Relaxed surfaces of NbSi (Cmcm)

Miller indices refer to the conventional cell with roughly a = 3.5 Å, b = 9.5 Å, c = 3.7 Å. A slab's termination, or an adsorbate's site, needn't be the most stable one. Unless it was free, the lattice is the bulk crystal's, which may come from another functional.

A (111) slab (8 Nb and 8 Si atoms), relaxed in RPBE:
16
Lattice="5.0613 0 0 -1.2379 5.0089 0 0 0 23.0808" pbc="T T F"
Si 0.177 4.795 7.267
Nb 1.342 2.354 7.829
Si 3.835 2.963 7.914
Nb 3.842 0.302 8.213
Si 0.016 2.017 9.94
Nb 0.02 4.65 10.032
Nb 2.53 2.606 10.487
Si 3.698 0.22 10.753
Si 3.948 4.172 12.328
Nb 0.056 1.786 12.593
Nb 1.327 4.75 13.048
Si 2.569 2.375 13.141
Nb 3.805 4.09 14.868
Si 3.812 1.429 15.167
Nb 1.244 2.037 15.252
Si 1.171 4.605 15.813

A (111) slab with H added as an adsorbate (1 H, 16 Nb and 16 Si atoms), relaxed in RPBE with the first 16 atoms held:
33
Lattice="3.8234 5.0089 0 -6.2992 5.0089 0 0 0 23.0808" pbc="T T F"
Si -4.884 4.795 6.017
Si 0.177 4.795 6.017
Nb 1.342 2.354 6.579
Nb 0.104 7.363 6.579
Si -1.226 2.963 6.664
Si -2.464 7.972 6.664
Nb -2.458 5.311 6.963
Nb 2.604 5.311 6.963
Si 0.016 2.017 8.69
Si -1.222 7.026 8.69
Nb -5.041 4.65 8.782
Nb 0.02 4.65 8.782
Nb -2.532 2.606 9.237
Nb -3.769 7.615 9.237
Si -2.601 5.228 9.503
Si 2.46 5.228 9.503
Si -1.112 4.172 11.068
Si -2.35 9.175 11.083
Nb 0.054 1.783 11.326
Nb -1.191 6.792 11.319
Nb 1.328 4.743 11.839
Nb -3.733 4.762 11.797
Si -2.514 2.38 11.889
Si -3.737 7.384 11.898
Nb -1.236 4.081 13.588
Nb -2.489 9.092 13.623
Si -1.189 1.438 13.797
Si -2.455 6.431 13.915
Nb 1.279 2.059 14.045
Nb 0.054 7.039 14.068
Si -3.874 4.61 14.572
Si 1.188 4.613 14.591
H 0.732 5.923 15.571

A (111) slab with H added as an adsorbate (1 H, 16 Nb and 16 Si atoms), relaxed in RPBE with the first 16 atoms held:
33
Lattice="3.8234 5.0089 0 -6.2992 5.0089 0 0 0 23.0808" pbc="T T F"
Si -4.884 4.795 6.017
Si 0.177 4.795 6.017
Nb 1.342 2.354 6.579
Nb 0.104 7.363 6.579
Si -1.226 2.963 6.664
Si -2.464 7.972 6.664
Nb -2.458 5.311 6.963
Nb 2.604 5.311 6.963
Si 0.016 2.017 8.69
Si -1.222 7.026 8.69
Nb -5.041 4.65 8.782
Nb 0.02 4.65 8.782
Nb -2.532 2.606 9.237
Nb -3.769 7.615 9.237
Si -2.601 5.228 9.503
Si 2.46 5.228 9.503
Si -1.117 4.173 11.086
Si -2.349 9.182 11.079
Nb 0.059 1.792 11.331
Nb -1.183 6.798 11.334
Nb -3.735 4.738 11.819
Nb 1.325 4.751 11.799
Si -2.494 2.371 11.889
Si -3.731 7.38 11.881
Nb -1.238 4.071 13.626
Nb -2.502 9.07 13.615
Si -1.22 1.389 13.861
Si -2.467 6.419 13.895
Nb 1.257 2.063 14.009
Nb 0.04 7.065 14.032
Si -3.981 4.678 14.544
Si 1.172 4.622 14.589
H -2.778 3.478 15.042

A (111) slab with H added as an adsorbate (1 H, 16 Nb and 16 Si atoms), relaxed in RPBE with the first 16 atoms held:
33
Lattice="3.8234 5.0089 0 -6.2992 5.0089 0 0 0 23.0808" pbc="T T F"
Si -4.884 4.795 6.017
Si 0.177 4.795 6.017
Nb 1.342 2.354 6.579
Nb 0.104 7.363 6.579
Si -1.226 2.963 6.664
Si -2.464 7.972 6.664
Nb -2.458 5.311 6.963
Nb 2.604 5.311 6.963
Si 0.016 2.017 8.69
Si -1.222 7.026 8.69
Nb -5.041 4.65 8.782
Nb 0.02 4.65 8.782
Nb -2.532 2.606 9.237
Nb -3.769 7.615 9.237
Si -2.601 5.228 9.503
Si 2.46 5.228 9.503
Si -1.115 4.182 11.082
Si -2.357 9.184 11.081
Nb 0.042 1.791 11.304
Nb -1.184 6.804 11.347
Nb 1.332 4.738 11.816
Nb -3.744 4.783 11.801
Si -2.489 2.381 11.893
Si -3.74 7.389 11.911
Nb -1.25 4.103 13.621
Nb -2.489 9.105 13.621
Si -1.22 1.45 13.95
Si -2.473 6.449 13.935
Nb 0.021 7.064 14.009
Nb 1.261 2.069 14.118
Si -3.878 4.617 14.569
Si 1.172 4.648 14.584
H 1.03 1.958 15.912
